Relaxed structures from a DFT study of an O vacancy in a stack of monoclinic HfO2(010) between TiN(001) electrodes with 7.5 more O per nm²

They can include metastable forms and reference structures, such as a clean host or a free molecule. Learned potentials proposed many of the starting structures, and made any amorphous part.

A periodic cell (Hf56N60O127Ti60, net moment 1.1 μB), relaxed in HSE06:
303
Lattice="10.59 0 0 3.6134 10.0883 0 0.1705 -0.6816 30.7804" pbc="T T T"
Ti 1.623 4.228 0.099
Ti 3.897 5.983 0.129
Ti 12.789 8.445 0.083
Ti 3.254 1.636 0.194
N 10.108 4.799 0.238
N 8.329 7.257 0.179
N 1.237 2.133 0.337
N 7.622 3.031 0.335
N 3.593 3.832 0.333
N 5.985 5.35 0.283
N 12.463 6.351 0.279
N 10.724 8.831 0.284
N 9.521 0.391 0.356
N 5.315 1.378 0.378
N 4.265 7.964 0.354
N 6.602 9.703 0.363
Ti 10.002 4.726 2.119
Ti 8.334 7.209 2.086
N 0.919 0.042 2.343
Ti 9.484 0.451 2.312
N 7.406 0.868 2.27
Ti 5.372 1.276 2.304
Ti 7.684 2.959 2.332
N 12.104 4.245 2.274
N 8.035 5.123 2.289
Ti 6.01 5.527 2.264
N 3.933 5.911 2.295
N 12.765 8.454 2.344
Ti 10.658 8.892 2.275
N 3.282 1.731 2.36
Ti 1.151 2.199 2.352
N 9.771 2.566 2.393
N 5.649 3.407 2.382
Ti 3.691 3.794 2.398
Ti 12.431 6.322 2.375
N 10.356 6.768 2.388
N 6.31 7.573 2.396
Ti 4.264 8 2.388
N 8.659 9.274 2.362
Ti 6.611 9.676 2.4
N 1.232 2.14 4.45
Ti 12.07 4.307 4.41
N 10.068 4.675 4.448
Ti 12.72 8.388 4.445
Ti 0.939 -0.017 4.481
N 9.441 0.461 4.46
Ti 7.401 0.929 4.478
N 5.351 1.298 4.485
Ti 3.312 1.662 4.453
Ti 9.709 2.641 4.457
N 7.72 3.007 4.47
Ti 5.716 3.368 4.487
N 3.585 3.835 4.454
Ti 8.045 5.057 4.484
N 5.993 5.49 4.472
Ti 3.917 5.984 4.473
N 12.422 6.358 4.475
Ti 10.376 6.741 4.455
N 8.342 7.186 4.489
Ti 6.354 7.642 4.497
N 4.237 8.03 4.46
N 10.709 8.842 4.455
Ti 8.64 9.27 4.488
N 6.606 9.696 4.483
N 9.778 2.57 6.546
Ti 3.595 3.827 6.544
N 12.099 4.264 6.54
N 8.048 5.091 6.534
Ti 4.187 8.014 6.528
N 12.778 8.445 6.529
N 8.675 9.265 6.548
N 0.921 0.06 6.586
Ti 9.477 0.459 6.593
N 3.269 1.753 6.555
Ti 1.204 2.242 6.583
Ti 7.716 2.956 6.598
N 5.648 3.421 6.603
Ti 5.985 5.514 6.632
N 3.919 5.925 6.634
Ti 12.422 6.308 6.574
N 10.375 6.731 6.631
N 6.307 7.588 6.649
Ti 6.632 9.726 6.564
N 7.398 0.862 6.686
Ti 5.323 1.288 6.679
Ti 10.706 8.889 6.677
Ti 10.07 4.653 6.84
Ti 8.395 7.153 6.819
N 9.487 0.39 8.561
N 5.17 1.452 8.579
N 1.251 2.201 8.559
N 3.528 3.904 8.562
N 5.976 5.492 8.635
N 4.235 8.036 8.624
N 10.873 8.763 8.568
N 6.599 9.716 8.604
Ti 0.919 0.038 8.735
N 7.687 2.985 8.662
N 12.435 6.366 8.693
N 8.301 7.013 8.696
N 10.108 4.631 8.758
Ti 3.885 5.951 8.822
Ti 5.696 3.4 8.867
Ti 6.197 7.666 8.897
Ti 7.538 0.791 8.975
Ti 3.131 1.986 9.128
Ti 12.862 8.369 9.201
Ti 10.461 6.901 9.25
Ti 12.136 4.188 9.432
Ti 9.677 2.612 9.506
Ti 8.011 5.136 9.558
Ti 8.286 9.861 9.7
O 6.445 0.297 10.404
O 1.056 0.369 10.477
O 8.645 1.298 10.588
O 2.705 3.05 10.639
O 5.572 3.319 10.636
O 3.737 0.863 10.763
O 10.882 3.096 10.784
O 3.909 5.87 10.793
O 9.331 6.18 10.819
O 11.312 7.807 10.807
O 6.047 7.936 10.797
O 8.616 3.738 10.96
O 11.96 5.288 10.984
O 6.915 5.54 11.032
O 13.649 8.403 10.981
O 8.531 8.613 11.086
Hf 10.254 4.729 11.946
Hf 5.16 4.789 11.93
Hf 4.798 9.126 11.897
Hf 10.26 9.158 12.008
Hf 12.862 6.807 12.079
Hf 7.582 7.078 12.172
Hf 2.98 1.975 12.352
Hf 8.315 2.12 12.368
O 1.467 0.791 13.018
O 6.786 0.877 12.976
O 4.439 3.283 13.243
O 11.355 5.903 13.276
O 6.084 5.991 13.273
O 9.745 3.303 13.411
O 3.472 5.705 13.431
O 3.673 8.246 13.438
O 6.351 8.438 13.383
O 11.654 8.373 13.393
O 1.847 3.235 13.525
O 7.093 3.338 13.496
O 8.741 5.751 13.453
O 9.02 8.288 13.476
O 9.382 0.843 13.623
O 4.105 0.838 13.679
Hf 11.027 1.94 14.414
Hf 5.715 1.972 14.391
Hf 4.924 7.019 14.525
Hf 10.243 6.983 14.526
Hf 12.892 9.264 14.85
Hf 3.08 4.218 14.868
Hf 8.372 4.236 14.9
Hf 7.6 9.282 14.876
O 0.39 0.233 15.566
O 5.704 0.258 15.563
O 4.733 5.317 15.654
O 10.014 5.32 15.688
O 4.303 2.849 15.943
O 1.652 2.841 16.002
O 9.597 2.846 15.987
O 6.949 2.858 15.984
O 3.494 7.895 16.043
O 6.153 7.918 15.958
O 11.455 7.915 15.96
O 8.792 7.905 16.052
O 8.335 0.257 16.346
O 12.698 5.338 16.266
O 7.398 5.353 16.291
O 3.037 0.256 16.359
Hf 5.738 4.244 17.041
Hf 11.034 4.227 17.049
Hf 10.222 9.297 17.044
Hf 4.921 9.291 17.055
Hf 3.042 1.974 17.467
Hf 8.338 1.97 17.472
Hf 7.514 7.031 17.494
Hf 12.806 7.012 17.492
O 1.328 0.919 18.164
O 6.623 0.916 18.175
O 5.817 5.95 18.209
O 11.117 5.945 18.208
O 4.473 3.346 18.507
O 9.768 3.349 18.518
O 1.83 3.356 18.621
O 7.119 3.359 18.628
O 3.654 8.402 18.563
O 6.305 8.405 18.61
O 8.955 8.415 18.563
O 11.604 8.396 18.614
O 3.168 5.944 18.94
O 8.47 5.959 18.935
O 3.976 0.918 18.982
O 9.255 0.915 18.988
Hf 5.686 1.964 19.64
Hf 10.987 1.963 19.641
Hf 4.873 7.016 19.649
Hf 10.173 7.026 19.648
Hf 3.102 4.233 20.077
Hf 8.401 4.258 20.063
Hf 7.579 9.28 20.093
Hf 12.878 9.279 20.093
O 0.398 0.238 20.757
O 5.694 0.266 20.812
O 4.798 5.311 20.805
O 10.104 5.312 20.801
O 1.663 2.84 21.139
O 6.143 7.889 21.126
O 11.433 7.905 21.143
O 6.968 2.833 21.159
O 4.315 2.855 21.189
O 9.602 2.863 21.154
O 3.496 7.897 21.241
O 8.794 7.905 21.216
O 7.438 5.299 21.526
O 12.736 5.29 21.532
O 3.02 0.242 21.574
O 8.377 0.236 21.641
Hf 11.043 4.213 22.226
Hf 5.741 4.252 22.252
Hf 4.922 9.274 22.266
Hf 10.232 9.274 22.287
Hf 8.294 2.011 22.613
Hf 3.05 1.956 22.676
Hf 7.53 7.023 22.679
Hf 12.821 6.993 22.687
O 1.287 0.904 23.391
O 6.734 0.87 23.5
O 5.866 5.912 23.479
O 11.16 5.87 23.458
O 9.758 3.185 23.662
O 4.485 3.343 23.705
O 6.32 8.402 23.741
O 1.828 3.338 23.784
O 7.099 3.344 23.773
O 3.655 8.409 23.801
O 8.97 8.382 23.754
O 11.618 8.369 23.782
O 8.553 5.89 24.03
O 3.992 0.907 24.145
O 3.247 5.936 24.08
Hf 10.172 6.977 24.845
Hf 5.668 1.977 24.906
Hf 11.021 2.001 24.894
Hf 4.898 7.037 24.871
Hf 3.064 4.241 25.217
Hf 8.295 4.26 25.23
Hf 7.505 9.31 25.343
Hf 12.816 9.172 25.365
O 10.745 0.325 25.979
O 5.503 0.326 26.165
O 9.544 2.934 26.219
O 6.084 8.039 26.223
O 6.914 2.873 26.336
O 4.299 3.003 26.306
O 4.504 5.55 26.314
O 9.808 5.472 26.281
O 8.796 7.93 26.328
O 11.448 7.869 26.271
O 1.627 2.813 26.355
O 7.199 5.349 26.473
O 12.474 5.251 26.455
O 3.502 7.964 26.492
O 8.108 0.276 26.634
O 2.815 0.4 26.68
Hf 10.221 9.118 27.364
Hf 4.93 9.317 27.394
Hf 10.981 4.167 27.604
Hf 8.322 2.054 27.69
Hf 5.709 4.453 27.702
Hf 2.824 6.428 27.811
Hf 8.312 6.504 27.826
Hf 3.181 2.123 27.85
O 10.024 2.615 28.625
O 11.664 5.705 28.7
O 4.942 2.814 28.763
O 6.621 5.942 28.797
O 9.962 7.486 28.776
O 1.929 3.293 28.937
O 7.286 3.394 28.915
O 9.262 5.037 28.909
O 4.084 5.336 28.928
O 7.708 8.163 28.948
O 0.594 0.329 28.973
O 13.032 7.908 29.092
O 5.25 8.223 29.056
O 6.364 -0.176 29.16
O 3.339 0.75 29.216
O 8.554 0.759 29.21
Ti 10.214 1.419 30.1
Ti 10.574 6.128 30.197
Ti 6.409 7.235 30.259
Ti 8.928 8.608 30.275
Ti 5.725 2.778 30.532
Ti 8.171 4.254 30.462
Ti 4.754 9.334 30.618
Ti 7.547 0.298 30.706

A periodic cell (Hf56N60O127Ti60, net moment 1 μB), relaxed in HSE06:
303
Lattice="10.59 0 0 3.6134 10.0883 0 0.1705 -0.6816 30.7804" pbc="T T T"
Ti 1.626 4.257 0.099
Ti 3.908 5.954 0.121
Ti 12.767 8.427 0.084
Ti 3.259 1.674 0.192
N 10.103 4.811 0.237
N 8.31 7.271 0.181
N 1.224 2.122 0.337
N 7.622 3.038 0.333
N 3.593 3.83 0.325
N 5.991 5.392 0.272
N 12.444 6.362 0.271
N 10.724 8.833 0.282
N 9.542 0.386 0.357
N 5.308 1.38 0.373
N 4.273 7.978 0.355
N 6.564 9.706 0.367
Ti 9.998 4.733 2.113
Ti 8.329 7.221 2.094
Ti 9.477 0.451 2.297
N 7.402 0.875 2.262
Ti 5.368 1.277 2.303
Ti 1.143 2.195 2.344
Ti 7.681 2.964 2.332
N 12.101 4.251 2.27
N 8.031 5.132 2.29
Ti 6.006 5.543 2.273
N 3.929 5.915 2.291
N 12.762 8.457 2.34
Ti 10.653 8.902 2.27
N 0.914 0.05 2.355
N 3.276 1.74 2.355
N 9.766 2.573 2.389
N 5.644 3.417 2.372
Ti 3.689 3.802 2.406
Ti 12.429 6.332 2.374
N 10.353 6.773 2.387
N 6.305 7.582 2.391
Ti 4.261 8.009 2.384
N 8.653 9.284 2.358
Ti 6.605 9.682 2.389
N 1.228 2.146 4.447
Ti 12.065 4.315 4.405
N 10.064 4.679 4.444
Ti 12.715 8.396 4.444
Ti 0.936 -0.011 4.483
N 9.437 0.467 4.459
Ti 7.395 0.934 4.474
N 5.347 1.304 4.48
Ti 3.307 1.669 4.45
Ti 9.707 2.643 4.452
N 7.717 3.012 4.467
Ti 5.712 3.372 4.482
N 3.581 3.841 4.452
Ti 8.043 5.063 4.478
N 5.991 5.497 4.467
Ti 3.911 5.99 4.468
N 12.419 6.365 4.472
Ti 10.372 6.748 4.451
N 8.337 7.193 4.483
Ti 6.349 7.652 4.497
N 4.233 8.035 4.458
N 10.704 8.85 4.452
Ti 8.637 9.278 4.487
N 6.601 9.704 4.479
N 9.774 2.578 6.544
Ti 3.593 3.833 6.54
N 12.095 4.27 6.535
N 8.045 5.098 6.532
Ti 4.184 8.021 6.526
N 12.773 8.452 6.528
N 8.67 9.272 6.546
N 0.917 0.067 6.585
Ti 9.471 0.465 6.593
N 3.266 1.759 6.553
Ti 1.2 2.246 6.583
Ti 7.712 2.963 6.593
N 5.644 3.427 6.599
Ti 5.98 5.52 6.627
N 3.915 5.932 6.631
Ti 12.419 6.316 6.571
N 10.371 6.737 6.626
N 6.303 7.596 6.646
Ti 6.629 9.731 6.564
N 7.394 0.867 6.682
Ti 5.32 1.297 6.674
Ti 10.703 8.895 6.673
Ti 10.067 4.658 6.838
Ti 8.391 7.157 6.815
N 9.482 0.396 8.56
N 5.169 1.457 8.576
N 1.249 2.206 8.557
N 3.525 3.909 8.56
N 5.974 5.498 8.632
N 4.231 8.043 8.623
N 10.867 8.768 8.565
N 6.595 9.722 8.603
Ti 0.915 0.045 8.733
N 7.684 2.99 8.658
N 12.431 6.372 8.69
N 8.298 7.019 8.693
N 10.104 4.637 8.755
Ti 3.883 5.955 8.82
Ti 5.691 3.406 8.865
Ti 6.193 7.67 8.893
Ti 7.532 0.798 8.971
Ti 3.13 1.989 9.125
Ti 10.459 6.905 9.247
Ti 12.857 8.376 9.2
Ti 12.134 4.19 9.431
Ti 9.669 2.618 9.504
Ti 8.006 5.144 9.553
Ti 8.286 9.864 9.695
O 6.443 0.302 10.403
O 1.053 0.374 10.476
O 8.641 1.304 10.585
O 2.703 3.055 10.637
O 5.568 3.324 10.633
O 3.736 0.868 10.759
O 10.879 3.102 10.78
O 3.907 5.875 10.791
O 9.327 6.186 10.818
O 11.31 7.812 10.804
O 6.045 7.94 10.795
O 8.614 3.742 10.957
O 11.958 5.292 10.981
O 6.912 5.543 11.029
O 13.646 8.408 10.98
O 8.528 8.619 11.085
Hf 10.251 4.734 11.944
Hf 5.156 4.794 11.929
Hf 4.796 9.13 11.894
Hf 10.259 9.162 12.005
Hf 12.861 6.811 12.077
Hf 7.58 7.081 12.168
Hf 2.98 1.978 12.348
Hf 8.315 2.123 12.367
O 1.468 0.794 13.016
O 6.786 0.88 12.975
O 4.439 3.285 13.241
O 11.355 5.906 13.274
O 6.084 5.993 13.271
O 9.745 3.306 13.409
O 3.472 5.707 13.428
O 3.672 8.248 13.436
O 6.349 8.441 13.382
O 11.652 8.377 13.392
O 1.848 3.238 13.523
O 7.093 3.34 13.494
O 8.741 5.754 13.451
O 9.019 8.29 13.474
O 9.382 0.846 13.621
O 4.105 0.84 13.677
Hf 11.028 1.943 14.411
Hf 5.715 1.975 14.389
Hf 4.924 7.021 14.523
Hf 10.243 6.986 14.524
Hf 12.892 9.267 14.848
Hf 3.08 4.22 14.866
Hf 8.372 4.239 14.898
Hf 7.6 9.284 14.873
O 0.39 0.235 15.564
O 5.704 0.26 15.561
O 4.734 5.319 15.652
O 10.014 5.323 15.686
O 4.303 2.851 15.941
O 1.652 2.843 16
O 9.597 2.848 15.985
O 6.95 2.86 15.983
O 3.494 7.897 16.041
O 6.153 7.92 15.956
O 11.455 7.917 15.957
O 8.792 7.907 16.05
O 8.336 0.26 16.344
O 12.699 5.34 16.264
O 7.398 5.355 16.289
O 3.038 0.259 16.357
Hf 5.739 4.246 17.039
Hf 11.035 4.229 17.047
Hf 10.223 9.299 17.042
Hf 4.921 9.294 17.053
Hf 3.043 1.976 17.465
Hf 8.338 1.972 17.47
Hf 7.515 7.034 17.492
Hf 12.807 7.013 17.49
O 1.329 0.921 18.163
O 6.624 0.918 18.173
O 11.118 5.946 18.206
O 5.818 5.952 18.207
O 4.474 3.348 18.505
O 9.769 3.35 18.515
O 1.831 3.358 18.619
O 7.12 3.36 18.626
O 3.656 8.404 18.562
O 6.306 8.407 18.608
O 8.957 8.417 18.561
O 11.605 8.398 18.612
O 3.169 5.946 18.938
O 8.471 5.96 18.933
O 3.977 0.919 18.98
O 9.256 0.917 18.986
Hf 5.687 1.966 19.639
Hf 10.988 1.965 19.64
Hf 4.874 7.018 19.648
Hf 10.174 7.028 19.647
Hf 3.103 4.235 20.075
Hf 8.402 4.26 20.06
Hf 7.58 9.282 20.091
Hf 12.88 9.281 20.091
O 0.399 0.239 20.755
O 5.696 0.267 20.81
O 4.799 5.312 20.803
O 10.106 5.313 20.799
O 1.664 2.841 21.137
O 6.145 7.89 21.125
O 11.435 7.906 21.141
O 6.969 2.833 21.157
O 4.316 2.856 21.187
O 9.604 2.865 21.152
O 3.498 7.899 21.24
O 8.796 7.906 21.214
O 7.439 5.3 21.523
O 12.737 5.291 21.53
O 3.021 0.244 21.573
O 8.38 0.237 21.639
Hf 11.045 4.214 22.225
Hf 5.743 4.253 22.25
Hf 4.924 9.275 22.265
Hf 10.234 9.275 22.285
Hf 8.296 2.012 22.61
Hf 3.051 1.958 22.674
Hf 7.532 7.024 22.677
Hf 12.823 6.995 22.685
O 1.289 0.903 23.39
O 6.735 0.871 23.496
O 5.868 5.913 23.476
O 11.163 5.871 23.456
O 9.76 3.183 23.661
O 4.486 3.343 23.703
O 6.323 8.402 23.741
O 1.829 3.338 23.782
O 7.101 3.345 23.77
O 3.658 8.41 23.802
O 8.972 8.383 23.752
O 11.621 8.372 23.781
O 8.556 5.89 24.026
O 3.993 0.907 24.143
O 3.25 5.938 24.077
Hf 10.175 6.979 24.843
Hf 5.67 1.976 24.902
Hf 11.023 1.999 24.895
Hf 4.902 7.036 24.87
Hf 3.067 4.242 25.214
Hf 8.299 4.26 25.227
Hf 7.508 9.311 25.341
Hf 12.822 9.171 25.368
O 10.752 0.324 25.985
O 5.507 0.326 26.159
O 9.547 2.935 26.221
O 6.088 8.038 26.224
O 6.916 2.87 26.331
O 4.302 3.005 26.305
O 4.507 5.548 26.307
O 9.81 5.473 26.278
O 8.798 7.932 26.325
O 11.453 7.868 26.27
O 1.629 2.812 26.353
O 7.202 5.348 26.467
O 12.476 5.251 26.453
O 3.508 7.963 26.496
O 8.113 0.276 26.634
O 2.818 0.399 26.68
Hf 10.225 9.119 27.362
Hf 4.938 9.313 27.398
Hf 10.982 4.169 27.601
Hf 8.324 2.054 27.692
Hf 5.712 4.442 27.69
Hf 3.179 2.126 27.849
Hf 2.824 6.427 27.813
Hf 8.314 6.505 27.82
O 10.029 2.614 28.627
O 11.661 5.71 28.693
O 4.942 2.809 28.76
O 6.615 5.947 28.781
O 9.958 7.492 28.773
O 1.93 3.299 28.933
O 7.289 3.401 28.899
O 9.26 5.041 28.909
O 4.086 5.33 28.924
O 0.59 0.316 28.982
O 7.702 8.153 28.955
O 13.038 7.906 29.094
O 5.263 8.222 29.068
O 6.36 -0.167 29.152
O 3.321 0.753 29.217
O 8.557 0.764 29.216
Ti 10.224 1.431 30.101
Ti 10.571 6.109 30.2
Ti 6.424 7.174 30.277
Ti 8.93 8.603 30.264
Ti 5.705 2.783 30.538
Ti 8.144 4.25 30.465
Ti 4.77 9.308 30.604
Ti 7.532 0.32 30.707

A periodic cell (Hf56N60O127Ti60, net moment 1 μB), relaxed in HSE06:
303
Lattice="10.59 0 0 3.6134 10.0883 0 0.1705 -0.6816 30.7804" pbc="T T T"
Ti 1.603 4.16 0.091
Ti 3.88 5.963 0.132
Ti 12.838 8.453 0.084
Ti 3.28 1.659 0.194
N 10.121 4.563 0.237
N 8.386 7.274 0.177
N 1.249 2.142 0.338
N 7.718 2.972 0.32
N 3.618 3.819 0.327
N 6.019 5.283 0.288
N 12.499 6.346 0.287
N 4.278 7.969 0.342
N 10.739 8.841 0.27
N 9.528 0.404 0.366
N 5.329 1.36 0.375
N 6.612 9.716 0.356
Ti 10.033 4.69 2.138
Ti 8.366 7.195 2.063
Ti 6.045 5.504 2.231
N 0.943 0.035 2.346
Ti 9.515 0.432 2.336
N 7.428 0.847 2.283
Ti 5.395 1.26 2.3
Ti 7.711 2.93 2.348
N 12.134 4.227 2.284
N 8.067 5.098 2.262
N 3.961 5.897 2.286
N 12.789 8.441 2.343
Ti 10.683 8.883 2.285
N 3.305 1.721 2.362
Ti 1.186 2.182 2.377
N 9.802 2.534 2.392
N 5.681 3.383 2.379
Ti 3.723 3.787 2.393
Ti 12.448 6.31 2.36
N 10.383 6.739 2.369
N 6.336 7.558 2.389
Ti 4.293 7.983 2.374
N 8.682 9.264 2.354
Ti 6.629 9.663 2.394
Ti 12.098 4.293 4.412
N 10.094 4.658 4.439
Ti 12.748 8.367 4.445
N 10.731 8.825 4.448
Ti 0.967 -0.03 4.482
N 9.465 0.444 4.466
Ti 7.421 0.911 4.479
N 5.376 1.283 4.485
Ti 3.342 1.647 4.456
N 1.257 2.125 4.455
Ti 9.731 2.628 4.457
N 7.744 2.99 4.472
Ti 5.745 3.36 4.484
N 3.611 3.821 4.452
Ti 8.067 5.046 4.479
N 6.019 5.474 4.468
Ti 3.942 5.968 4.466
N 12.448 6.342 4.466
Ti 10.402 6.725 4.451
N 8.366 7.169 4.485
Ti 6.379 7.623 4.49
N 4.264 8.014 4.455
Ti 8.657 9.251 4.483
N 6.63 9.682 4.478
N 9.801 2.557 6.546
Ti 3.623 3.815 6.541
N 12.122 4.251 6.54
N 8.072 5.077 6.528
Ti 4.21 7.996 6.525
N 12.802 8.428 6.527
N 8.697 9.251 6.544
N 0.945 0.044 6.587
Ti 9.503 0.444 6.59
N 3.293 1.741 6.552
Ti 1.229 2.232 6.582
Ti 7.74 2.943 6.593
N 5.67 3.407 6.602
Ti 6.009 5.505 6.635
N 3.944 5.913 6.63
Ti 12.444 6.292 6.567
N 10.398 6.715 6.624
N 6.329 7.573 6.646
Ti 6.653 9.707 6.56
N 7.42 0.845 6.688
Ti 5.342 1.272 6.683
Ti 10.729 8.871 6.671
Ti 10.092 4.64 6.84
Ti 8.419 7.139 6.815
N 9.509 0.376 8.562
N 5.184 1.444 8.577
N 1.273 2.191 8.559
N 3.547 3.896 8.56
N 6.001 5.479 8.635
N 4.258 8.024 8.62
N 10.9 8.748 8.562
N 6.62 9.7 8.605
Ti 0.939 0.03 8.734
N 7.706 2.971 8.659
N 12.454 6.347 8.697
N 8.322 7 8.694
N 10.125 4.627 8.758
Ti 3.904 5.936 8.827
Ti 5.727 3.385 8.866
Ti 6.214 7.658 8.898
Ti 7.563 0.764 8.966
Ti 3.147 1.995 9.129
Ti 12.886 8.357 9.191
Ti 10.481 6.887 9.256
Ti 12.146 4.19 9.433
Ti 9.682 2.604 9.514
Ti 8.023 5.139 9.559
Ti 8.292 9.863 9.707
O 6.462 0.28 10.397
O 1.075 0.362 10.477
O 8.66 1.289 10.591
O 2.717 3.058 10.642
O 5.596 3.309 10.636
O 3.749 0.87 10.767
O 10.893 3.093 10.786
O 3.922 5.857 10.791
O 9.338 6.172 10.821
O 11.311 7.8 10.816
O 6.05 7.929 10.797
O 8.624 3.73 10.959
O 11.965 5.287 10.989
O 6.924 5.534 11.036
O 13.657 8.391 10.974
O 8.53 8.608 11.087
Hf 5.168 4.776 11.93
Hf 4.798 9.119 11.898
Hf 10.258 4.722 11.951
Hf 10.258 9.153 12.009
Hf 12.857 6.809 12.087
Hf 7.578 7.077 12.176
Hf 2.964 1.973 12.351
Hf 8.304 2.118 12.366
O 1.452 0.789 13.02
O 6.772 0.876 12.973
O 4.426 3.281 13.241
O 11.349 5.901 13.281
O 6.075 5.99 13.274
O 9.732 3.3 13.413
O 3.461 5.706 13.436
O 3.664 8.246 13.438
O 6.343 8.437 13.383
O 11.649 8.37 13.395
O 1.833 3.236 13.525
O 7.079 3.34 13.491
O 8.733 5.75 13.456
O 9.012 8.288 13.48
O 9.365 0.844 13.627
O 4.089 0.839 13.681
Hf 11.013 1.939 14.415
Hf 5.701 1.972 14.389
Hf 4.912 7.016 14.525
Hf 10.232 6.982 14.529
Hf 3.064 4.22 14.87
Hf 8.357 4.237 14.901
Hf 7.587 9.283 14.878
Hf 12.879 9.266 14.855
O 0.375 0.234 15.568
O 5.69 0.26 15.563
O 4.718 5.318 15.656
O 9.997 5.321 15.691
O 4.287 2.85 15.944
O 1.635 2.843 16.002
O 9.581 2.847 15.989
O 6.933 2.861 15.983
O 3.48 7.895 16.045
O 6.138 7.921 15.958
O 11.44 7.918 15.961
O 8.778 7.906 16.055
O 8.32 0.26 16.348
O 12.682 5.34 16.268
O 7.382 5.355 16.292
O 3.023 0.258 16.361
Hf 5.722 4.246 17.043
Hf 10.206 9.3 17.047
Hf 11.018 4.229 17.052
Hf 4.905 9.293 17.059
Hf 3.025 1.977 17.468
Hf 8.32 1.974 17.474
Hf 7.497 7.034 17.496
Hf 12.789 7.015 17.494
O 1.31 0.923 18.166
O 6.603 0.921 18.176
O 11.099 5.949 18.209
O 5.799 5.954 18.21
O 4.454 3.351 18.509
O 9.749 3.354 18.519
O 1.812 3.36 18.621
O 7.101 3.363 18.629
O 3.635 8.407 18.565
O 6.287 8.409 18.612
O 8.936 8.421 18.565
O 11.585 8.401 18.614
O 3.15 5.948 18.942
O 8.45 5.963 18.937
O 3.956 0.923 18.985
O 9.236 0.92 18.989
Hf 5.666 1.97 19.644
Hf 10.967 1.969 19.643
Hf 10.153 7.032 19.649
Hf 4.853 7.021 19.652
Hf 3.082 4.238 20.079
Hf 8.378 4.264 20.067
Hf 7.558 9.286 20.097
Hf 12.855 9.285 20.096
O 0.375 0.245 20.759
O 5.671 0.273 20.814
O 4.777 5.318 20.808
O 10.082 5.318 20.802
O 1.642 2.848 21.138
O 6.12 7.897 21.131
O 11.41 7.913 21.142
O 6.945 2.843 21.162
O 4.294 2.862 21.192
O 9.58 2.868 21.154
O 3.474 7.904 21.242
O 8.771 7.912 21.22
O 7.417 5.308 21.531
O 12.714 5.298 21.531
O 2.998 0.25 21.578
O 8.352 0.244 21.641
Hf 11.021 4.221 22.226
Hf 5.72 4.264 22.258
Hf 4.899 9.284 22.269
Hf 10.207 9.28 22.29
Hf 8.272 2.017 22.617
Hf 3.029 1.964 22.679
Hf 7.505 7.033 22.686
Hf 12.799 6.999 22.687
O 1.264 0.915 23.393
O 6.707 0.878 23.504
O 5.842 5.925 23.488
O 11.134 5.878 23.459
O 9.735 3.201 23.659
O 4.464 3.352 23.708
O 6.294 8.413 23.748
O 1.808 3.352 23.779
O 7.077 3.352 23.778
O 3.629 8.425 23.803
O 8.944 8.39 23.758
O 11.591 8.376 23.775
O 8.526 5.898 24.036
O 3.224 5.951 24.084
O 3.963 0.919 24.155
Hf 10.142 6.985 24.846
Hf 5.644 1.991 24.911
Hf 10.997 2.023 24.89
Hf 4.872 7.061 24.883
Hf 3.039 4.254 25.217
Hf 8.269 4.268 25.237
Hf 12.782 9.183 25.356
Hf 7.458 9.323 25.359
O 10.693 0.354 25.976
O 5.453 0.349 26.18
O 9.525 2.949 26.211
O 6.03 8.08 26.235
O 1.608 2.835 26.348
O 6.895 2.89 26.342
O 4.279 3.023 26.308
O 9.78 5.487 26.298
O 4.481 5.57 26.327
O 8.758 7.941 26.333
O 11.406 7.891 26.263
O 12.452 5.274 26.448
O 7.181 5.368 26.484
O 3.46 7.987 26.495
O 8.064 0.295 26.61
O 2.766 0.427 26.689
Hf 10.185 9.146 27.346
Hf 4.856 9.381 27.416
Hf 10.966 4.176 27.612
Hf 8.321 2.053 27.692
Hf 5.698 4.465 27.708
Hf 2.824 6.427 27.808
Hf 8.3 6.503 27.836
Hf 3.173 2.129 27.85
O 10.01 2.632 28.611
O 4.954 2.811 28.748
O 11.669 5.711 28.703
O 6.602 5.968 28.805
O 9.977 7.499 28.769
O 1.925 3.295 28.935
O 7.288 3.388 28.934
O 9.267 5.054 28.937
O 4.079 5.326 28.93
O 7.724 8.186 28.946
O 0.576 0.392 29.008
O 13.047 7.907 29.093
O 5.243 8.278 29.051
O 6.381 -0.171 29.156
O 8.587 0.746 29.191
O 3.368 0.76 29.218
Ti 10.563 6.261 30.148
Ti 10.109 1.576 30.236
Ti 6.38 7.301 30.222
Ti 8.908 8.667 30.301
Ti 5.773 2.758 30.497
Ti 8.238 4.197 30.492
Ti 1.105 -0.638 30.589
Ti 7.604 0.25 30.687
